Relaxed structures: amorphous Al64Si26Mg10 oxide

A learned potential made each cell by melting and quenching, and DFT then relaxed it at 0 K.

A cell of the glass, with its volume free (Al24Mg4O60Si10), relaxed in r2SCAN+rVV10:
98
Lattice="10.2287 0 0 0 10.2287 0 0 0 10.2287" pbc="T T T"
O 4.83 6.131 0.007
O 1.338 9.238 0.118
O 3.975 0.51 0.177
Si 5.572 0.624 0.157
O 0.624 3.781 0.28
Si 10.165 10.112 0.305
Al 0.449 5.508 0.38
O 1.805 6.518 0.745
Al 8.593 7.242 0.825
O 5.704 2.072 0.925
O 9.074 9.016 0.905
O 6.286 9.613 0.884
Mg 5.568 7.82 1.08
O 3.687 8.094 1.136
O 0.341 1.107 1.278
O 6.614 4.821 1.261
Al 2.015 8.144 1.423
Al 7.295 2.719 1.533
Al 0.735 2.748 1.664
O 9.48 5.884 1.654
Mg 3.971 2.179 1.927
O 8.003 1.181 2.053
Al 7.588 9.651 2.135
O 7.434 7.756 2.247
O 4.283 4.275 2.377
O 2.169 2.834 2.657
O 9.567 3.169 2.728
Si 5.809 4.67 2.746
O 1.133 8.68 2.734
O 6.703 3.388 3.143
Al 9.692 4.925 3.216
O 3.616 0.781 3.327
Al 9.199 1.49 3.355
Al 2.863 4.508 3.531
O 8.937 9.721 3.548
O 1.142 5.1 3.603
O 6.323 9.898 3.595
O 5.894 6.06 3.696
Al 7.491 6.959 3.834
Si 0.329 9.455 3.839
O 0.677 0.855 3.916
Al 2.418 1.759 4.22
O 8.636 5.789 4.225
O 3.295 6.125 4.153
Al 4.744 10.185 4.334
O 3.542 3.247 4.698
O 8.163 1.486 4.823
Al 7.545 10.014 4.873
Mg 1.429 6.547 4.988
O 0.397 8.386 5.035
Al 4.498 6.927 5.092
O 7.6 8.198 5.104
O 4.244 8.71 5.213
O 5.151 1.205 5.594
O 9.635 3.645 5.551
O 2.284 1.354 5.904
Al 8.072 2.887 5.862
Al 4.821 3.037 5.944
O 6.579 3.855 5.924
O 1.759 4.681 6.372
O 3.126 6.869 6.498
O 5.789 6.871 6.464
O 10.033 0.279 6.739
O 6.98 10.158 6.683
Si 0.436 3.806 6.765
O 4.412 4.665 6.813
Al 7.362 7.791 6.781
Al 0.147 8.672 6.772
Al 6.24 5.219 7.029
O 0.279 6.887 7.003
Al 3.419 8.599 7.018
O 1.803 9.303 7.003
Si 5.55 0.741 7.213
Si 1.39 0.868 7.158
Si 2.993 5.386 7.22
O 7.925 6.162 7.346
O 8.11 2.199 7.55
O 5.337 2.354 7.632
O 0.703 2.452 7.553
O 8.683 8.662 7.638
O 4.45 9.908 7.652
Al 8.533 0.315 7.767
O 9.853 4.567 7.998
Si 9.453 6.155 7.964
O 2.018 0.87 8.655
O 6.395 4.55 8.745
Al 6.825 2.685 8.758
O 2.677 5.467 8.761
O 3.279 8.157 8.808
O 6.421 0.798 8.965
Mg 9.718 2.695 9.19
O 9.432 0.598 9.281
Al 2.865 9.803 9.407
O 9.658 6.563 9.534
Al 3.244 6.752 9.889
O 7.156 6.901 10.04
O 7.958 2.952 10.118
Si 6.286 5.536 10.058

A cell of the glass, with its volume free (Al26Mg4O63Si10), relaxed in r2SCAN+rVV10:
103
Lattice="10.5708 0 0 0 10.5708 0 0 0 10.5708" pbc="T T T"
Al 5.228 0.149 0.277
O 4.273 9.293 0.28
Al 1.513 7.873 0.434
O 9.683 10.33 0.417
O 6.057 5.77 0.709
Al 1.446 2.856 0.787
Si 9.436 1.325 0.927
O 9.472 5.983 0.855
Mg 4.166 6.148 0.983
O 7.099 8.099 1.114
Al 6.603 4.188 1.183
O 0.499 1.454 1.377
O 3.107 2.583 1.433
O 0.479 4.048 1.593
Al 0.994 10.299 1.587
O 2.386 6.848 1.695
O 8.25 3.925 1.779
O 0.47 8.519 1.849
Si 9.645 4.774 1.885
O 5.131 0.778 2.013
O 8.362 1.33 2.085
O 2.419 0.029 2.644
Al 3.538 1.478 2.775
O 6.051 3.52 2.761
Si 7.121 8.001 2.754
O 4.158 5.53 2.854
O 8.656 8.317 3.138
Al 7.58 2.455 3.201
Si 2.888 6.502 3.215
Si 10.205 8.565 3.245
O 6.249 9.25 3.299
O 9.627 5.351 3.434
Si 5.748 0.18 3.486
O 10.518 10.183 3.51
O 6.623 6.7 3.575
Al 4.698 4.086 3.739
O 3.246 7.895 3.95
O 3.514 2.817 3.991
Al 2.97 9.594 4.017
O 6.689 1.254 4.135
O 2.016 5.501 4.161
O 4.312 0.116 4.276
O 8.598 3.123 4.443
O 0.306 7.735 4.403
Si 9.137 4.551 4.797
O 0.774 1.797 4.858
Mg 1.789 3.393 4.879
Si 0.41 0.287 4.959
Al 0.781 6.274 5.108
Al 6.454 6.078 5.21
O 5.09 4.802 5.366
O 1.834 9.978 5.373
O 0.007 4.691 5.606
O 8.075 5.405 5.688
O 9.843 10.419 6.026
O 6.552 7.103 6.595
O 2.337 3.702 6.811
O 1.238 6.525 6.764
Al 4.069 4.329 6.851
O 9.312 7.891 6.912
O 7.405 9.781 6.877
Si 8.964 9.466 7.004
Al 2.343 9.896 7.118
Mg 5.672 8.721 7.23
Al 0.61 4.859 7.447
O 2.676 1.042 7.503
Al 7.957 6.304 7.497
O 5.43 0.237 7.608
O 3.656 8.92 7.675
O 4.933 3.056 7.809
O 10.545 3.255 7.801
Al 0.28 7.535 7.825
O 3.852 5.691 7.88
O 0.954 9.19 7.894
Al 4.3 1.377 8.087
Al 1.514 2.313 8.108
O 9.713 5.827 8.105
O 7.701 2.053 8.21
Al 7.04 0.372 8.251
O 7.183 4.954 8.393
O 9.084 9.903 8.604
O 0.304 1.086 8.708
Al 9.457 2.195 8.655
Al 6.525 3.416 8.705
O 1.384 5.249 9.021
O 5.585 7.786 9.104
Si 2.914 5.643 9.17
O 8.107 7.292 9.366
Al 4.022 8.481 9.355
Al 0.226 10.027 9.368
O 2.156 2.766 9.714
O 0.213 7.644 9.707
O 4.342 1.333 9.85
Al 9.561 6.375 9.789
O 2.905 7.174 9.874
O 6.783 10.55 9.99
O 3.637 4.751 10.34
Al 6.622 7.042 10.263
O 9.243 2.432 10.357
Al 3.944 2.971 10.435
O 5.898 3.256 10.41
Mg 8.161 9.23 10.364
O 1.57 9.666 10.559

A cell of the glass, with its volume free (Al24Mg4O60Si10), relaxed in r2SCAN+rVV10:
98
Lattice="10.4011 0 0 0 10.4011 0 0 0 10.4011" pbc="T T T"
Si 7.842 9.678 0.083
Al 9.518 3.735 0.276
O 7.631 4.118 0.319
Al 5.561 7.278 0.289
O 6.695 8.573 0.252
O 0.002 5.292 0.433
Si 1.466 6.071 0.487
Al 9.329 7.005 0.562
O 0.737 7.553 0.559
O 9.192 8.918 0.589
O 5.383 2.537 0.736
Si 5.682 0.892 0.824
O 5.421 5.538 0.768
O 7.264 0.586 0.933
Al 0.987 1.585 0.873
O 2.689 2.343 0.999
O 4.257 7.813 1.315
Al 0.489 9.293 1.274
Al 6.147 4.039 1.411
O 9.565 2.913 1.802
O 2.28 5.631 1.793
O 4.936 0.231 2.127
Al 3.728 9.244 2.086
O 0.468 0.627 2.217
O 8.794 6.712 2.206
O 2.001 9.141 2.367
Mg 4.15 6.09 2.513
Al 3.22 2.961 2.603
O 4.697 3.96 2.835
O 7.151 3.597 2.877
Si 8.687 2.966 3.115
O 9.982 8.889 3.077
Si 9.333 7.455 3.53
O 1.87 3.541 3.593
Mg 1.317 5.405 3.625
O 3.345 1.538 3.747
Al 0.846 10.039 3.668
O 8.548 1.587 3.95
O 3.948 9.285 3.852
Al 4.785 0.43 3.983
O 5.318 6.868 3.983
O 9.426 4.074 4.102
Al 5.868 3.521 4.262
O 2.906 6.378 4.334
O 10.386 6.611 4.428
O 5.851 1.76 4.481
Al 2.871 8.134 4.529
O 8.151 7.73 4.649
O 6.301 9.744 4.601
Al 6.428 7.968 4.676
Al 2.069 2.253 4.768
Al 7.294 0.782 4.874
O 0.77 1.043 4.894
O 1.447 8.976 5.034
O 5.197 4.656 5.483
O 7.307 3.542 5.572
Si 8.858 4.06 5.614
Al 4.257 6.229 5.6
Al 9.928 1.251 6.111
O 3.596 8.079 6.162
O 8.339 0.452 6.263
O 2.644 2.864 6.267
Mg 9.402 7.156 6.309
O 9.774 3.016 6.429
O 8.5 5.446 6.369
O 5.99 6.855 6.388
Al 6.667 5.056 6.456
O 4.123 0.84 6.697
Al 1.345 8.49 6.744
O 10.098 9.005 7.018
O 3.468 5.637 7.214
O 1.053 6.808 7.202
Al 3.962 9.55 7.157
Si 3.49 2.164 7.416
O 7.81 8.013 7.553
O 5.573 9.241 7.644
Al 8.555 9.615 7.553
O 0.216 1.219 7.743
Si 6.216 7.799 7.774
O 1.217 4.272 7.935
Si 1.977 5.651 7.886
O 2.306 9.464 7.858
Al 0.07 3.019 8.226
O 6.575 4.794 8.216
O 4.332 3.12 8.516
Al 1.389 0.309 8.68
O 2.603 1.582 8.716
O 9.055 3.974 8.829
Mg 4.631 5.126 8.798
O 5.404 7.002 8.942
O 8.176 10.315 9.056
Si 7.807 4.921 9.27
O 2.38 5.94 9.513
O 8.252 6.41 9.684
O 4.683 0.501 10.021
Al 3.841 2.085 9.983
O 0.295 2.584 9.998
O 1.114 10.398 10.343

A cell of the glass, with its volume free (Al24Mg4O60Si10), relaxed in r2SCAN+rVV10:
98
Lattice="10.5266 0 0 0 10.5266 0 0 0 10.5266" pbc="T T T"
Al 6.386 2.055 0.038
Mg 10.415 0.425 0.081
O 9.676 7.092 0.228
O 4.378 9.953 0.33
O 4.807 2.64 0.406
O 7.469 3.475 0.353
O 1.952 0.502 0.468
Al 9.252 3.652 0.45
O 8.896 9.761 0.661
O 1.586 6.636 0.794
Si 3.485 3.338 0.912
O 10.151 2.245 0.955
Al 5.826 7.307 1.145
O 6.619 0.745 1.2
O 3.604 4.91 1.231
O 6.491 5.745 1.601
Si 7.169 4.356 1.8
Al 5.242 10.278 1.774
O 8.854 4.571 1.935
Al 2.399 0.838 2.156
O 4.357 7.211 2.197
O 6.31 8.838 2.153
Al 7.953 10.387 2.172
O 2.963 2.599 2.326
Al 1.093 7.145 2.389
O 1.126 8.866 2.363
Si 3.719 5.821 2.612
O 3.834 0.133 2.818
Al 10.108 2.106 2.76
O 6.592 3.321 2.842
O 0.743 0.755 2.863
O 8.514 1.455 2.947
O 9.129 9.451 3.18
O 2.263 6.176 3.316
O 10.181 6.626 3.323
Si 0.171 9.735 3.321
Al 9.782 4.893 3.418
O 0.166 3.476 3.611
O 4.379 4.846 3.694
O 6.505 0.129 3.754
Al 6.976 1.925 3.888
Al 3.816 3.236 3.99
Al 6.34 8.846 3.974
Al 8.908 7.06 4.55
O 5.01 2.13 4.623
O 8.571 5.247 4.627
O 7.404 7.746 4.616
Mg 4.52 0.226 4.653
O 0.574 9.646 4.827
O 4.883 8.819 4.908
O 2.649 3.544 5.219
Mg 2.511 5.73 5.26
O 7.556 2.542 5.434
Al 7.951 4.176 5.885
O 2.347 7.821 5.928
O 0.744 5.099 5.98
Al 1.179 3.289 6.097
Al 4.087 7.88 6.13
Al 1.691 9.426 6.063
O 0.187 1.901 6.16
O 9.663 7.231 6.176
O 3.14 10.506 6.178
O 4.241 6.141 6.27
Mg 5.763 2.603 6.405
O 6.316 4.493 6.407
Si 10.132 5.77 6.911
O 5.53 0.659 7.002
O 8.358 0.392 7.236
O 9.017 4.668 7.198
Al 10.07 0.81 7.321
Si 5.358 5.464 7.264
O 0.478 9.71 7.347
Si 4.151 10.355 7.472
Al 10.049 8.267 7.639
O 4.433 8.752 7.66
O 1.672 3.488 7.844
O 6.18 6.642 7.95
Si 6.973 0.402 8.029
O 4.549 4.335 8.151
O 0.074 6.629 8.24
O 3.372 0.46 8.732
Al 2.93 4.367 8.713
O 6.493 9.631 8.774
O 10.495 1.464 8.949
O 6.814 1.746 8.915
O 9.007 8.757 8.858
Al 5.882 8.01 8.994
O 2.317 5.914 9.15
Al 0.846 2.927 9.312
O 2.302 8.721 9.743
O 10.433 4.384 9.92
Al 0.476 6.149 9.962
Si 3 10.12 10.086
O 2.429 3.272 10.173
Al 2.965 7.157 10.236
O 4.716 7.316 10.185
O 7.119 7.789 10.429
Si 8.675 8.305 10.364

A cell of the glass, with its volume free (Al26Mg4O63Si10), relaxed in r2SCAN+rVV10:
103
Lattice="10.6827 0 0 0 10.6827 0 0 0 10.6827" pbc="T T T"
Al 2.388 6.307 0.068
Al 3.737 9.677 0.307
O 8.533 6.848 0.397
O 2.564 8.314 0.477
Si 5.212 6.319 0.658
O 5.936 7.737 1.116
O 10.55 8.147 1.192
O 7.671 0.744 1.279
Al 4.438 1.709 1.262
O 0.763 3.65 1.309
O 5.791 2.744 1.367
Al 7.345 3.397 1.406
O 4.288 10.648 1.624
O 1.675 6.228 1.7
O 4.606 5.501 1.849
Al 9.316 7.06 1.931
Al 1.53 8.005 1.966
O 8.698 2.705 2.473
Si 8.542 1.058 2.607
O 3.255 2.056 2.587
Al 0.867 4.806 2.643
O 9.829 5.566 2.605
O 7.266 4.691 2.704
O 9.824 0.115 2.766
O 8.505 8.159 3.021
O 2.978 8.618 3.025
Mg 6.536 8.033 3.115
Al 5.596 5.047 3.208
Al 8.892 4.245 3.487
O 2.345 4.46 3.534
Al 9.774 9.266 3.616
Mg 4.029 10.398 3.555
Si 3.236 3.192 3.727
O 0.705 8.437 3.669
O 7.645 0.872 3.95
O 4.824 3.642 3.918
O 5.834 9.536 4.049
O 10.608 3.939 4.08
O 5.693 6.561 4.088
Si 2.2 8.483 4.451
Si 6.456 0.149 4.76
O 5.165 1.12 4.818
O 3.147 2.613 5.34
O 9.536 9.505 5.29
O 2.724 9.842 5.258
O 8.58 3.998 5.365
O 2.469 7.207 5.357
Al 5.203 2.818 5.51
Si 10.271 4.084 5.682
Al 5.889 6.295 5.785
O 5.926 4.537 5.908
O 7.435 6.946 6.234
O 7.162 10.504 6.243
O 0.314 2.817 6.379
O 10.471 5.425 6.488
Al 1.899 2.252 6.567
Si 8.699 9.85 6.558
O 6.483 2.368 6.673
Al 7.397 3.994 6.819
Al 3.028 6.947 6.97
Al 2.904 10.075 7.024
O 4.779 6.722 7.122
O 9.232 0.474 7.369
O 1.697 0.668 7.455
Al 7.703 1.415 7.5
O 8.549 8.688 7.627
O 2.392 5.458 7.69
O 4.19 0.362 7.758
Si 7.932 7.169 7.753
O 2.571 8.486 7.786
O 8.473 3.002 7.914
O 2.775 2.842 8.006
O 7.28 5.326 8.14
Mg 0.311 5.726 8.276
Si 3.168 4.318 8.549
O 4.73 4.411 8.569
Mg 0.057 0.452 8.72
Al 5.54 5.956 8.689
O 9.188 6.664 8.808
O 6.656 7.507 8.874
O 6.985 0.806 9.038
Al 5.282 0.454 9.116
Al 2.802 1.243 9.056
O 0.077 9.278 9.335
O 0.018 4.025 9.426
Al 1.715 8.658 9.432
Al 9.236 3.04 9.465
O 1.2 6.91 9.589
O 2.595 10.248 9.732
O 9.485 1.389 9.924
Al 7.998 5.591 9.942
O 1.458 1.922 10.01
O 5.273 9.605 10.024
O 4.262 1.538 10.116
O 2.464 4.451 10.104
O 4.108 6.57 10.134
Al 9.685 8.142 10.191
Al 6.639 8.528 10.33
O 8.219 9.294 10.345
Al 8.156 0.369 10.359
O 6.281 5.53 10.43
Si 1.143 3.422 10.49
O 8.26 3.936 10.624

A cell of the glass, with its volume free (Al24Mg3O59Si10), relaxed in r2SCAN+rVV10:
96
Lattice="10.3617 0 0 0 10.3617 0 0 0 10.3617" pbc="T T T"
O 8.192 1.905 0.034
Al 1.103 10.031 0.239
Mg 3.593 7.958 0.589
O 6.774 10.114 0.625
O 2.719 4.601 0.706
O 7.032 4.185 0.832
O 1.695 8.478 0.796
O 9.92 0.135 0.889
O 1.846 1.158 0.874
Al 0.879 4.758 0.934
Al 8.987 7.151 1.036
Si 3.415 1.145 1.234
O 0.184 6.331 1.175
Si 7.621 2.771 1.3
O 3.811 9.975 1.553
Mg 0.196 1.79 2.008
O 7.517 7 1.989
O 6.472 1.939 2.16
O 1.062 3.546 2.174
Al 6.705 0.183 2.317
Al 1.104 7.671 2.28
O 8.803 2.876 2.436
Al 2.802 3.787 2.419
O 4.101 7.504 2.433
O 3.615 2.181 2.463
O 9.766 8.165 2.6
O 4.279 4.499 3.048
O 1.835 6.184 2.997
Al 3.798 9.091 3.147
O 8.148 10.169 3.16
O 5.478 9.88 3.311
Mg 5.293 2.835 3.497
Al 4.461 6.152 3.461
Si 7.479 6.538 3.522
O 1.97 9.055 3.485
O 8.516 5.371 3.795
Si 8.984 8.973 3.803
Al 8.523 3.68 4.033
O 1.189 1.443 4.098
O 6.018 6.363 4.152
O 1.973 4.082 4.513
Si 1.839 5.74 4.538
O 7.993 7.815 4.564
Al 1.212 10.122 4.713
O 6.938 3.369 4.803
O 9.985 9.482 4.924
Si 0.993 2.809 4.998
O 9.827 3.207 5.024
O 3.355 6.312 4.982
O 4.045 9.079 5.042
Al 5.448 10.163 5.013
O 5.385 1.52 5.176
O 0.673 6.382 5.38
Al 3.941 7.623 6.004
O 6.767 9.611 5.979
Si 6.378 2.516 6.09
Al 7.085 7.862 6.35
O 1.526 2.565 6.518
O 1.633 10.279 6.495
O 5.46 7.2 6.745
O 7.608 1.732 6.876
Al 10.13 6.521 6.851
O 5.388 3.148 7.171
O 8.362 6.885 7.244
O 10.234 4.876 7.494
O 3.208 8.002 7.517
Al 7.129 0.027 7.562
Si 1.537 1.147 7.703
Al 1.681 8.828 7.711
O 0.414 7.74 7.829
Al 1.074 3.664 8.078
O 7.011 8.624 8.144
O 2.932 1.74 8.266
O 0.141 2.029 8.289
O 5.709 0.745 8.396
O 2.551 4.497 8.396
Al 8.617 2.056 8.526
Al 4.593 2.253 8.524
Al 4.888 7.436 8.515
O 8.529 0.272 8.604
O 7.902 3.788 8.644
Si 7.843 7.38 8.91
O 1.401 10.162 8.855
Al 9.301 4.785 8.974
O 6.403 6.427 9.112
O 4.866 3.958 9.493
Al 6.552 4.659 9.575
Si 3.482 4.871 9.628
O 3.874 6.424 9.641
O 4.685 8.792 9.605
O 0.245 4.044 9.835
O 8.67 6.149 9.769
Al 5.355 10.316 9.947
O 8.554 8.39 10.119
Al 8.461 10.227 10.322
O 4.435 1.453 10.353
